Relaxed structures from a DFT study of a Ge dangling bond (backed by three O) near the interface of GeO2 on Ge(001)

They can include metastable forms and reference structures, such as a clean host or a free molecule. Learned potentials proposed many of the starting structures, and made any amorphous part.

A reaction's end (FGe124H7O63), relaxed in r2SCAN:
195
Lattice="11.3532 0 0 0 11.3532 0 0.4811 -0.3806 28.5721" pbc="T T T"
O 5.046 4.806 0.118
H 4.375 9.268 0.065
O 5.816 0.569 0.56
O 3.181 2.839 0.829
O 8.593 8.235 0.796
H 11.159 5.437 1.02
Ge 7.223 1.362 1.31
Ge 2.041 7.445 1.286
Ge 9.775 9.483 1.317
Ge 1.994 1.647 1.421
Ge 4.302 4.03 1.527
Ge 3.879 9.168 1.488
Ge 10.209 4.374 1.565
Ge 7.466 7.122 1.666
Ge 2.958 5.64 2.747
Ge 0.207 8.403 2.66
Ge 3.067 11.178 2.699
Ge 8.615 11.191 2.656
Ge 0.207 2.739 2.757
Ge 5.931 2.781 2.837
Ge 5.746 8.359 2.866
Ge 8.75 5.606 3.042
Ge 10.082 1.265 4.092
Ge 4.499 1.253 4.162
Ge 1.569 4.199 4.194
Ge 1.537 9.883 4.15
Ge 7.198 9.863 4.178
Ge 7.272 4.165 4.323
Ge 4.407 6.909 4.283
Ge 10.232 7.055 4.276
Ge 3.034 2.725 5.537
Ge 8.723 2.69 5.608
Ge 2.972 8.425 5.585
Ge 8.689 8.462 5.577
Ge 0.125 11.256 5.593
Ge 5.823 5.544 5.717
Ge 0.215 5.583 5.688
Ge 5.863 11.255 5.666
Ge 1.581 1.334 6.972
Ge 10.116 4.138 7.037
Ge 7.282 7.026 7.015
Ge 4.412 9.821 7.024
Ge 7.297 1.309 7.064
Ge 4.407 4.1 7.073
Ge 1.619 7.005 7.079
Ge 10.08 9.849 7.052
Ge 2.987 -0.092 8.401
Ge 0.193 2.732 8.445
Ge 8.68 5.581 8.414
Ge 5.851 8.416 8.448
Ge 8.689 -0.1 8.501
Ge 5.859 2.711 8.47
Ge 3.02 5.563 8.489
Ge 0.155 8.41 8.454
Ge 7.274 4.177 9.844
Ge 1.599 9.835 9.836
Ge 4.403 1.296 9.853
Ge 10.137 1.321 9.889
Ge 1.587 4.14 9.899
Ge 4.46 6.987 9.888
Ge 10.082 6.978 9.866
Ge 7.248 9.83 9.901
Ge 0.207 -0.127 11.28
Ge 5.782 -0.117 11.29
Ge 3.027 2.716 11.308
Ge 8.711 2.789 11.251
Ge 5.86 5.548 11.301
Ge 11.501 5.565 11.286
Ge 3.027 8.437 11.264
Ge 8.671 8.392 11.302
Ge 7.208 1.395 12.579
Ge 1.594 7.008 12.641
Ge 1.635 1.255 12.723
Ge 4.431 4.151 12.741
Ge 10.109 4.159 12.748
Ge 7.243 6.97 12.731
Ge 10.138 9.809 12.683
Ge 4.389 9.832 12.776
Ge 8.635 -0.037 13.885
Ge 11.575 2.681 14.085
Ge 2.971 5.601 14.084
Ge 11.589 8.385 14.131
Ge 5.858 2.72 14.152
Ge 8.686 5.602 14.166
Ge 5.788 8.364 14.154
Ge 2.999 -0.119 14.282
Ge 7.327 9.857 15.31
Ge 10.072 1.24 15.372
Ge 1.634 4.115 15.49
Ge 7.268 4.166 15.571
Ge 4.275 7.011 15.623
Ge 10.189 6.96 15.571
Ge 4.529 1.259 15.663
Ge 1.561 9.773 15.735
Ge 9.172 8.939 16.579
Ge 10.892 10.761 16.735
Ge 8.957 2.876 16.78
Ge 3.336 3.032 16.921
Ge 11.364 5.259 16.896
Ge 5.643 5.452 16.888
Ge 6.041 11.118 16.9
O 10.114 4.082 17.323
Ge 2.954 8.392 17.287
O 4.495 4.247 17.53
H 6.923 0.608 17.817
H 0.598 5.631 18.238
O 6.383 6.432 18.182
O 8.404 8.822 18.187
O 8.47 2.14 18.323
O 10.794 0.152 18.358
O 2.497 2.484 18.384
Ge 4.716 9.707 18.378
O 2.098 7.443 18.599
O 3.957 11.078 19.212
O 10.684 7.502 19.348
O 6.752 3.888 19.553
O 5.51 8.733 19.646
Ge 9.195 8.394 19.683
O 1.101 9.753 19.718
Ge 8.255 2.996 19.822
Ge 6.358 7.206 19.755
Ge 0.962 8.013 19.819
Ge 11.057 10.797 19.926
Ge 2.607 2.955 20.063
O 9.643 3.979 20.18
O 3.859 4.145 20.29
O 1.134 3.769 20.494
O 7.961 7.45 20.458
O 9.702 9.843 20.534
Ge 5.52 4.384 20.716
Ge 3.964 0.209 20.878
O 5.646 6.113 20.94
O 11.439 0.753 20.973
O 2.854 1.536 21.044
O 8.045 1.876 21.144
O 5.592 0.68 21.303
Ge 10.96 3.883 21.322
O 1.254 7.578 21.489
O 3.496 10.186 21.832
Ge 6.574 1.879 22.097
O 10.867 5.43 22.084
O 5.902 3.5 22.179
O 10.694 2.758 22.624
O 5.675 8.379 22.566
Ge 11.245 1.102 22.676
Ge 0.414 6.725 22.781
Ge 4.397 9.466 23.134
O 10.072 0.014 23.31
O 1.376 0.98 23.583
O 3.395 2.89 23.593
O 10.435 7.562 23.61
O 6.978 1.466 23.723
O 7.694 6.404 23.706
Ge 6.099 7.155 23.772
O 1.67 6.232 23.905
H 3.953 3.544 24.03
O 4.653 6.121 23.962
O 3.19 8.601 24.053
O 4.993 10.793 24.104
Ge 3.166 6.925 24.54
O 7.894 10.258 24.539
Ge 6.547 0.024 24.605
Ge 2.137 2.193 24.582
Ge 9.229 6.726 24.598
Ge 9.461 -0.319 24.918
O 1.003 3.486 24.925
O 10.048 5.243 25.092
O 6 8.21 25.182
O 10.442 9.765 25.585
H 9.157 0.888 25.769
O 2.944 1.433 25.936
Ge 11.277 4.357 25.956
O 8.721 7.604 26.035
O 6.419 0.618 26.249
F 11.521 0.983 26.232
O 3.071 6.736 26.278
Ge 7.078 8.001 26.526
O 1.769 10.078 26.542
H 11.053 1.798 26.553
O 10.403 3.048 26.82
O 11.762 7.737 26.946
Ge 11.523 9.472 26.898
Ge 2.655 0.133 27.054
O 0.869 5.128 27.208
O 6.378 6.599 27.292
Ge 1.727 6.672 27.429
O 6.913 9.441 27.503
O 4.196 10.772 27.517
Ge 5.934 10.922 27.545
O 8.155 4.386 27.649
Ge 9.358 3.261 28.262
Ge 6.963 5.423 28.449
O 10.815 9.951 28.435
O 1.799 0.697 28.476
O 8.622 1.677 28.521

A reaction's end (FGe124H7O63), relaxed in r2SCAN:
195
Lattice="11.3532 0 0 0 11.3532 0 0.4811 -0.3806 28.5721" pbc="T T T"
O 8.153 2.124 0.042
O 5.014 4.833 0.125
H 4.285 9.291 0.052
O 5.83 0.575 0.578
O 3.165 2.84 0.834
O 8.6 8.245 0.76
H 11.173 5.487 1.071
Ge 2.003 7.449 1.286
Ge 9.802 9.46 1.312
Ge 7.186 1.387 1.387
Ge 1.95 1.67 1.42
Ge 4.27 4.048 1.526
Ge 3.829 9.18 1.485
Ge 10.208 4.418 1.575
Ge 7.447 7.152 1.631
Ge 8.626 11.194 2.64
Ge 0.179 8.384 2.701
Ge 3.021 11.189 2.693
Ge 0.183 2.765 2.767
Ge 2.932 5.655 2.75
Ge 5.725 8.383 2.841
Ge 5.884 2.812 2.869
Ge 8.717 5.633 3.031
Ge 10.074 1.272 4.093
Ge 4.463 1.252 4.164
Ge 1.556 4.208 4.205
Ge 1.517 9.883 4.16
Ge 7.194 9.868 4.163
Ge 7.259 4.183 4.329
Ge 4.401 6.923 4.27
Ge 10.205 7.043 4.301
Ge 3.015 2.729 5.547
Ge 8.708 2.695 5.606
Ge 2.965 8.429 5.584
Ge 8.669 8.468 5.584
Ge 0.11 11.262 5.599
Ge 0.197 5.577 5.703
Ge 5.807 5.558 5.718
Ge 5.852 11.258 5.654
Ge 1.565 1.336 6.979
Ge 10.101 4.133 7.047
Ge 7.266 7.032 7.022
Ge 4.404 9.824 7.022
Ge 7.28 1.315 7.059
Ge 4.393 4.109 7.073
Ge 1.606 7.011 7.077
Ge 10.062 9.856 7.054
Ge 2.978 -0.09 8.4
Ge 8.667 5.583 8.417
Ge 8.671 -0.093 8.501
Ge 0.178 2.729 8.454
Ge 5.845 2.717 8.468
Ge 3.005 5.568 8.49
Ge 0.142 8.416 8.452
Ge 5.837 8.421 8.453
Ge 7.262 4.179 9.846
Ge 1.588 9.837 9.837
Ge 4.392 1.3 9.851
Ge 10.121 1.32 9.894
Ge 1.576 4.141 9.9
Ge 4.447 6.988 9.89
Ge 10.073 6.981 9.864
Ge 7.236 9.833 9.902
Ge 0.195 -0.128 11.281
Ge 5.771 -0.114 11.289
Ge 3.016 2.718 11.307
Ge 8.699 2.791 11.254
Ge 5.847 5.55 11.303
Ge 11.49 5.566 11.285
Ge 3.015 8.437 11.265
Ge 8.661 8.393 11.301
Ge 7.196 1.396 12.579
Ge 1.586 7.005 12.641
Ge 1.625 1.255 12.722
Ge 4.42 4.151 12.742
Ge 10.1 4.161 12.749
Ge 7.236 6.97 12.732
Ge 10.128 9.807 12.684
Ge 4.38 9.833 12.774
Ge 8.623 -0.037 13.883
Ge 11.568 2.684 14.085
Ge 2.963 5.599 14.09
Ge 11.581 8.38 14.127
Ge 5.846 2.72 14.153
Ge 8.678 5.601 14.168
Ge 5.781 8.366 14.151
Ge 2.99 -0.119 14.279
Ge 7.316 9.859 15.312
Ge 10.064 1.239 15.365
Ge 1.627 4.112 15.497
Ge 7.259 4.162 15.571
Ge 4.275 7.013 15.622
Ge 10.184 6.958 15.571
Ge 4.519 1.258 15.663
Ge 1.558 9.764 15.726
Ge 9.166 8.94 16.57
Ge 10.892 10.758 16.716
Ge 8.946 2.868 16.777
Ge 3.331 3.029 16.929
Ge 11.354 5.254 16.9
Ge 5.64 5.452 16.89
Ge 6.027 11.117 16.904
O 10.095 4.084 17.313
Ge 2.951 8.387 17.283
O 4.492 4.245 17.529
H 6.911 0.61 17.818
H 0.583 5.604 18.248
O 6.381 6.427 18.186
O 8.401 8.819 18.179
O 10.825 0.152 18.338
O 8.474 2.136 18.326
O 2.514 2.471 18.4
Ge 4.704 9.709 18.39
O 2.098 7.401 18.569
O 10.678 7.478 19.329
O 3.96 11.07 19.25
O 6.766 3.895 19.556
O 5.507 8.73 19.645
Ge 9.204 8.392 19.669
O 1.123 9.708 19.666
Ge 8.27 3.004 19.821
Ge 6.364 7.21 19.756
Ge 0.964 7.971 19.793
Ge 11.102 10.775 19.892
Ge 2.627 2.953 20.077
O 9.664 3.984 20.176
O 3.872 4.156 20.285
O 1.151 3.761 20.508
O 7.968 7.462 20.456
O 9.733 9.844 20.502
Ge 5.532 4.389 20.718
Ge 3.991 0.211 20.914
O 11.554 0.716 20.934
O 5.668 6.116 20.95
O 2.897 1.552 21.077
O 8.063 1.887 21.146
O 5.626 0.672 21.327
Ge 10.971 3.861 21.329
O 1.253 7.541 21.462
O 3.516 10.215 21.902
Ge 6.598 1.89 22.106
O 10.889 5.383 22.141
O 5.906 3.501 22.18
O 5.7 8.393 22.54
Ge 11.264 1.042 22.627
O 10.678 2.686 22.58
Ge 0.44 6.706 22.784
O 10.134 -0.133 23.186
Ge 4.45 9.478 23.176
O 3.38 2.896 23.562
O 10.469 7.555 23.609
O 1.314 0.973 23.674
O 7.017 1.508 23.738
O 7.734 6.41 23.682
Ge 6.138 7.151 23.726
O 4.698 6.113 23.925
O 1.729 6.234 23.874
H 3.923 3.577 23.977
O 3.257 8.602 24.106
O 5.07 10.804 24.137
Ge 3.218 6.908 24.535
Ge 6.606 0.08 24.646
Ge 2.109 2.251 24.563
Ge 9.253 6.736 24.604
O 7.98 10.354 24.634
Ge 9.594 -0.292 24.863
O 0.964 3.532 24.866
O 10.037 5.257 25.132
O 6.04 8.225 25.122
H 9.652 1.07 25.515
O 10.537 9.778 25.556
O 2.852 1.559 25.986
Ge 11.247 4.316 25.978
O 8.728 7.65 26.021
O 6.424 0.663 26.288
O 3.142 6.629 26.265
O 1.761 10.234 26.432
Ge 7.067 7.996 26.5
O 0.554 7.717 26.733
O 10.385 3.025 26.818
Ge 11.618 9.433 26.85
Ge 2.674 0.21 27.067
O 0.868 5.099 27.217
O 6.381 6.556 27.208
F 8.905 -0.355 27.448
Ge 1.768 6.619 27.388
O 6.734 9.355 27.538
O 4.198 10.858 27.545
Ge 5.948 10.932 27.56
O 8.123 4.374 27.663
H 8.899 0.558 27.796
Ge 9.4 3.324 28.246
Ge 6.938 5.435 28.428
O 1.755 0.744 28.461
O 11.147 9.77 28.505

A reaction's end (FGe124H7O63), relaxed in r2SCAN:
195
Lattice="11.3532 0 0 0 11.3532 0 0.4811 -0.3806 28.5721" pbc="T T T"
O 5.011 4.819 0.13
H 4.349 9.304 0.077
O 5.785 0.567 0.568
O 3.159 2.822 0.833
O 8.576 8.229 0.791
H 11.141 5.423 1.018
Ge 7.203 1.364 1.312
Ge 2.049 7.44 1.297
Ge 9.756 9.478 1.31
Ge 1.97 1.648 1.461
Ge 4.278 4.02 1.531
Ge 10.175 4.361 1.544
Ge 3.87 9.178 1.505
Ge 7.453 7.111 1.664
Ge 0.198 8.4 2.652
Ge 3.055 11.182 2.727
Ge 8.598 11.19 2.653
Ge 0.178 2.754 2.766
Ge 5.914 2.779 2.842
Ge 2.947 5.633 2.76
Ge 5.74 8.355 2.868
Ge 8.744 5.601 3.039
Ge 10.069 1.261 4.093
Ge 4.492 1.255 4.177
Ge 1.553 4.197 4.204
Ge 1.521 9.876 4.157
Ge 7.191 9.859 4.181
Ge 7.261 4.166 4.322
Ge 4.4 6.906 4.286
Ge 10.22 7.053 4.272
Ge 3.023 2.726 5.545
Ge 8.709 2.687 5.607
Ge 2.962 8.419 5.588
Ge 8.682 8.46 5.579
Ge 0.111 11.254 5.596
Ge 5.816 5.542 5.72
Ge 0.202 5.586 5.692
Ge 5.857 11.252 5.672
Ge 1.57 1.331 6.974
Ge 10.104 4.137 7.036
Ge 7.275 7.025 7.017
Ge 4.402 9.818 7.025
Ge 7.29 1.308 7.068
Ge 4.398 4.101 7.077
Ge 1.609 7.003 7.083
Ge 10.07 9.847 7.056
Ge 2.978 -0.094 8.402
Ge 0.182 2.731 8.446
Ge 8.672 5.579 8.416
Ge 5.843 8.415 8.448
Ge 8.681 -0.1 8.505
Ge 5.85 2.71 8.472
Ge 3.012 5.562 8.493
Ge 0.147 8.409 8.457
Ge 7.266 4.176 9.846
Ge 1.591 9.834 9.839
Ge 4.394 1.295 9.853
Ge 10.129 1.32 9.891
Ge 1.579 4.137 9.9
Ge 4.453 6.986 9.89
Ge 10.075 6.976 9.867
Ge 7.24 9.829 9.902
Ge 0.2 -0.127 11.281
Ge 5.775 -0.118 11.289
Ge 3.019 2.715 11.308
Ge 8.704 2.789 11.253
Ge 5.852 5.548 11.303
Ge 11.494 5.564 11.286
Ge 3.02 8.436 11.265
Ge 8.663 8.39 11.302
Ge 7.2 1.395 12.578
Ge 1.589 7.005 12.641
Ge 1.629 1.253 12.724
Ge 4.423 4.15 12.741
Ge 10.103 4.159 12.749
Ge 7.238 6.969 12.732
Ge 10.131 9.807 12.682
Ge 4.384 9.831 12.776
Ge 8.626 -0.037 13.882
Ge 11.572 2.683 14.085
Ge 2.967 5.6 14.087
Ge 11.584 8.382 14.127
Ge 5.849 2.721 14.152
Ge 8.682 5.602 14.166
Ge 5.783 8.364 14.153
Ge 2.994 -0.12 14.282
Ge 7.319 9.859 15.311
Ge 10.066 1.24 15.365
Ge 1.63 4.114 15.493
Ge 7.26 4.167 15.569
Ge 4.275 7.013 15.623
Ge 10.185 6.96 15.57
Ge 4.523 1.259 15.664
Ge 1.559 9.766 15.729
Ge 9.169 8.942 16.571
Ge 10.893 10.761 16.72
Ge 8.949 2.875 16.772
Ge 3.334 3.033 16.925
Ge 11.358 5.257 16.896
Ge 5.641 5.455 16.893
Ge 6.032 11.117 16.903
O 10.103 4.083 17.315
Ge 2.95 8.385 17.286
O 4.495 4.246 17.532
H 6.915 0.606 17.822
H 0.589 5.613 18.243
O 6.377 6.435 18.19
O 8.401 8.825 18.18
O 10.819 0.158 18.344
O 8.467 2.147 18.321
O 2.506 2.484 18.396
Ge 4.704 9.71 18.385
O 2.1 7.408 18.584
O 3.954 11.082 19.229
O 10.677 7.484 19.333
O 6.755 3.904 19.559
Ge 9.201 8.397 19.67
O 5.503 8.739 19.652
O 1.119 9.717 19.673
Ge 8.261 3.016 19.813
Ge 6.359 7.217 19.76
Ge 0.96 7.981 19.799
Ge 11.097 10.782 19.897
Ge 2.619 2.967 20.07
O 9.652 3.999 20.173
O 3.861 4.171 20.291
O 1.141 3.768 20.508
O 7.963 7.469 20.46
O 9.731 9.846 20.508
Ge 5.522 4.399 20.723
Ge 3.983 0.224 20.891
O 11.549 0.723 20.943
O 5.66 6.126 20.955
O 2.889 1.563 21.069
O 8.059 1.894 21.136
O 5.62 0.676 21.307
Ge 10.96 3.876 21.323
O 1.235 7.559 21.475
O 3.508 10.223 21.872
Ge 6.591 1.891 22.089
O 10.877 5.394 22.137
O 5.892 3.498 22.18
Ge 11.26 1.07 22.631
O 10.664 2.703 22.578
O 5.699 8.414 22.572
Ge 0.408 6.724 22.789
O 10.105 -0.124 23.134
Ge 4.428 9.5 23.16
O 3.388 2.821 23.603
O 10.412 7.56 23.593
O 1.276 0.961 23.706
O 7.025 1.49 23.714
O 7.692 6.401 23.707
Ge 6.107 7.169 23.764
O 4.653 6.148 23.935
O 1.677 6.282 23.914
H 3.988 3.429 24.052
O 3.22 8.64 24.08
O 5.037 10.827 24.125
Ge 3.181 6.956 24.541
Ge 6.58 0.083 24.629
Ge 2.087 2.234 24.602
Ge 9.227 6.712 24.607
O 7.9 10.27 24.55
Ge 9.541 10.85 24.725
O 0.977 3.551 24.863
O 10.061 5.264 25.127
O 6.005 8.214 25.182
O 10.502 9.692 25.538
F 9.501 0.947 25.634
H 5.392 4.139 25.607
H 5.602 3.43 25.689
O 2.794 1.542 26.044
Ge 11.268 4.331 25.995
O 8.716 7.628 26.024
O 6.439 0.648 26.273
O 3.118 6.76 26.28
Ge 7.071 7.994 26.534
O 1.68 10.225 26.455
O 10.452 3.058 26.866
Ge 11.538 9.453 26.908
O 0.478 7.741 26.967
Ge 2.655 0.163 27.088
O 0.932 5.12 27.194
O 6.376 6.59 27.295
Ge 1.782 6.646 27.437
O 4.197 10.766 27.441
O 6.904 9.443 27.499
Ge 5.938 10.927 27.546
O 8.124 4.355 27.655
Ge 9.359 3.229 28.225
O 10.778 9.938 28.407
O 1.787 0.622 28.534
O 8.6 1.662 28.53
Ge 6.952 5.402 28.452

A reaction's end (FGe124H7O63), relaxed in r2SCAN:
195
Lattice="11.3532 0 0 0 11.3532 0 0.4811 -0.3806 28.5721" pbc="T T T"
O 4.993 4.838 0.133
H 4.366 9.286 0.059
O 5.788 0.569 0.572
O 3.159 2.821 0.83
O 8.585 8.219 0.797
H 11.136 5.43 1.005
Ge 7.208 1.359 1.31
Ge 2.039 7.427 1.274
Ge 9.77 9.466 1.316
Ge 1.969 1.639 1.445
Ge 4.272 4.02 1.532
Ge 10.179 4.365 1.534
Ge 3.869 9.163 1.481
Ge 7.47 7.108 1.686
Ge 8.604 11.182 2.648
Ge 0.205 8.388 2.654
Ge 3.058 11.17 2.708
Ge 0.177 2.744 2.754
Ge 5.918 2.779 2.834
Ge 2.939 5.632 2.755
Ge 5.735 8.351 2.862
Ge 8.752 5.589 3.049
Ge 10.068 1.258 4.089
Ge 4.492 1.248 4.163
Ge 1.547 4.193 4.197
Ge 1.527 9.871 4.151
Ge 7.19 9.855 4.175
Ge 7.26 4.158 4.324
Ge 4.397 6.902 4.282
Ge 10.23 7.045 4.277
Ge 3.021 2.72 5.535
Ge 8.71 2.682 5.608
Ge 2.964 8.417 5.586
Ge 8.682 8.454 5.574
Ge 0.115 11.25 5.589
Ge 5.815 5.54 5.717
Ge 0.206 5.577 5.697
Ge 5.856 11.249 5.665
Ge 1.571 1.327 6.971
Ge 10.104 4.132 7.038
Ge 7.275 7.022 7.015
Ge 4.404 9.816 7.023
Ge 10.071 9.843 7.049
Ge 7.288 1.303 7.066
Ge 4.396 4.096 7.071
Ge 1.613 7 7.083
Ge 2.979 -0.096 8.4
Ge 0.184 2.726 8.445
Ge 8.671 5.577 8.416
Ge 5.844 8.413 8.447
Ge 8.682 -0.105 8.501
Ge 5.849 2.707 8.469
Ge 3.014 5.559 8.491
Ge 0.148 8.407 8.454
Ge 7.265 4.173 9.845
Ge 1.591 9.832 9.838
Ge 4.394 1.293 9.852
Ge 10.129 1.317 9.889
Ge 1.579 4.135 9.899
Ge 4.454 6.983 9.888
Ge 10.075 6.975 9.865
Ge 7.241 9.826 9.901
Ge 0.2 -0.129 11.281
Ge 5.776 -0.119 11.289
Ge 3.019 2.715 11.308
Ge 8.705 2.787 11.251
Ge 5.853 5.547 11.303
Ge 11.495 5.563 11.286
Ge 3.021 8.434 11.264
Ge 8.665 8.39 11.302
Ge 7.202 1.394 12.579
Ge 1.588 7.006 12.641
Ge 1.628 1.253 12.724
Ge 4.423 4.15 12.741
Ge 10.104 4.158 12.748
Ge 7.24 6.969 12.732
Ge 10.131 9.807 12.685
Ge 4.385 9.831 12.775
Ge 8.627 -0.038 13.887
Ge 11.571 2.682 14.087
Ge 2.966 5.601 14.088
Ge 11.585 8.384 14.131
Ge 5.851 2.721 14.151
Ge 8.683 5.603 14.167
Ge 5.785 8.365 14.153
Ge 2.994 -0.12 14.281
Ge 7.319 9.859 15.316
Ge 10.065 1.241 15.371
Ge 1.63 4.114 15.494
Ge 7.261 4.168 15.569
Ge 4.274 7.016 15.622
Ge 10.186 6.962 15.573
Ge 4.524 1.26 15.661
Ge 1.559 9.772 15.733
Ge 9.171 8.945 16.577
Ge 10.893 10.765 16.731
Ge 8.947 2.877 16.777
Ge 3.335 3.032 16.923
Ge 11.359 5.259 16.898
Ge 5.64 5.457 16.889
Ge 6.031 11.122 16.906
O 10.104 4.085 17.313
Ge 2.956 8.395 17.286
O 4.495 4.247 17.526
H 6.918 0.617 17.815
H 0.59 5.615 18.244
O 6.374 6.446 18.179
O 8.409 8.833 18.188
O 8.461 2.152 18.325
O 10.806 0.156 18.356
O 2.516 2.473 18.394
Ge 4.707 9.719 18.396
O 2.101 7.417 18.576
O 3.955 11.082 19.249
O 10.684 7.488 19.334
O 6.754 3.916 19.556
Ge 9.205 8.393 19.678
O 5.512 8.744 19.652
O 1.117 9.727 19.671
Ge 8.256 3.021 19.818
Ge 6.361 7.218 19.755
Ge 0.967 7.989 19.798
Ge 11.089 10.782 19.912
Ge 2.62 2.966 20.067
O 9.65 4 20.169
O 3.859 4.173 20.28
O 1.136 3.769 20.484
O 7.967 7.456 20.452
O 9.731 9.838 20.527
Ge 5.518 4.404 20.721
Ge 3.979 0.226 20.912
O 5.649 6.133 20.945
O 11.526 0.716 20.968
O 2.885 1.569 21.076
O 8.052 1.903 21.141
O 5.613 0.681 21.331
Ge 10.963 3.888 21.314
O 1.26 7.569 21.469
O 3.497 10.23 21.897
Ge 6.588 1.903 22.103
O 10.883 5.42 22.104
O 5.887 3.508 22.176
O 10.684 2.73 22.584
O 5.69 8.423 22.58
Ge 11.252 1.083 22.654
Ge 0.436 6.725 22.779
O 10.082 -0.038 23.249
Ge 4.419 9.494 23.18
O 3.424 2.86 23.627
O 7.746 6.502 23.609
O 10.474 7.569 23.619
O 1.31 0.982 23.682
O 7.018 1.493 23.724
Ge 6.125 7.165 23.754
O 4.674 6.139 23.917
O 1.71 6.24 23.879
H 4.031 3.454 24.088
O 3.219 8.62 24.101
O 5.021 10.816 24.16
Ge 3.199 6.924 24.53
Ge 6.565 0.088 24.64
Ge 2.116 2.24 24.594
Ge 9.239 6.733 24.578
O 7.924 10.335 24.625
Ge 9.524 -0.296 24.893
O 0.973 3.53 24.87
O 10.028 5.248 25.096
O 6.017 8.193 25.186
F 6.823 4.255 25.311
O 10.456 9.759 25.578
H 9.504 0.962 25.734
O 2.804 1.535 26.038
Ge 11.235 4.318 25.96
O 8.723 7.588 26.035
H 7.345 4.127 26.085
O 6.421 0.684 26.283
O 3.099 6.692 26.266
Ge 7.09 8.008 26.535
O 1.692 10.206 26.457
O 10.356 3.026 26.778
O 0.47 7.728 26.909
Ge 11.532 9.444 26.887
Ge 2.657 0.155 27.078
O 0.857 5.102 27.196
Ge 1.75 6.62 27.408
O 6.377 6.655 27.372
O 6.921 9.47 27.484
O 4.196 10.768 27.465
Ge 5.938 10.941 27.543
O 8.064 4.324 27.635
Ge 9.355 3.228 28.212
O 10.824 9.912 28.425
O 1.778 0.639 28.513
O 8.606 1.656 28.516
Ge 6.933 5.424 28.482
